Relaxed structures: Cu(001) on La2SiO5(100) (X1 oxyorthosilicate structure)

The metal film is strained to fit the substrate, and the learned potential PET-MAD placed it. DFT then relaxed the substrate's upper half and the film's two nearest planes, with the rest of the film rigid.

The substrate's slab alone (8 La, 20 O and 4 Si atoms), relaxed in r2SCAN+rVV10:
32
Lattice="0 7.0313 0 -7.4629 0 0 0 0 25.442" pbc="T T F"
O -7.01 2.082 5.517
O -2.059 3.376 5.5
O -4.18 5.598 5.518
O -1.668 6.892 5.501
La -4.406 3.272 5.561
La -6.784 6.788 5.561
Si -0.591 3.193 6.141
Si -3.137 6.709 6.142
O -4.153 1.001 6.192
O -7.038 4.517 6.192
O -0.87 2.943 7.774
O -4.633 3.306 7.822
O -2.858 6.459 7.774
O -6.56 6.822 7.823
La -4.654 0.99 8.697
La -6.54 4.506 8.697
La -0.937 0.771 8.994
La -2.793 4.287 8.994
O -2.84 1.939 9.84
O -0.891 5.455 9.84
O -6.592 2.285 9.889
O -4.602 5.801 9.889
O -0.429 0.739 11.488
Si -6.869 2.057 11.528
O -3.303 4.254 11.488
Si -4.325 5.573 11.528
La -3.066 1.978 12.107
O -0.446 3.179 12.135
La -0.665 5.493 12.108
O -3.286 6.694 12.135
O -5.407 1.883 12.18
O -5.787 5.398 12.178

The strained film alone (32 Cu atoms), relaxed in r2SCAN+rVV10:
32
Lattice="0 7.0313 0 -7.4629 0 0 0 0 25.442" pbc="T T F"
Cu -3.753 0.462 14.505
Cu -0.021 0.462 14.505
Cu -5.618 2.22 14.505
Cu -1.887 2.22 14.505
Cu -3.753 3.978 14.505
Cu -0.021 3.978 14.505
Cu -5.618 5.736 14.505
Cu -1.887 5.736 14.505
Cu -5.618 0.462 16.202
Cu -1.887 0.462 16.202
Cu -3.752 2.22 16.202
Cu -0.021 2.22 16.202
Cu -5.618 3.978 16.202
Cu -1.887 3.978 16.202
Cu -3.752 5.736 16.202
Cu -0.021 5.736 16.202
Cu -3.752 0.463 17.96
Cu -0.02 0.463 17.96
Cu -5.618 2.221 17.96
Cu -1.886 2.221 17.96
Cu -3.752 3.979 17.96
Cu -0.02 3.979 17.96
Cu -5.618 5.737 17.96
Cu -1.886 5.737 17.96
Cu -5.618 0.463 19.74
Cu -1.886 0.463 19.74
Cu -3.752 2.221 19.74
Cu -0.02 2.221 19.74
Cu -5.618 3.979 19.74
Cu -1.886 3.979 19.74
Cu -3.752 5.737 19.74
Cu -0.02 5.737 19.74
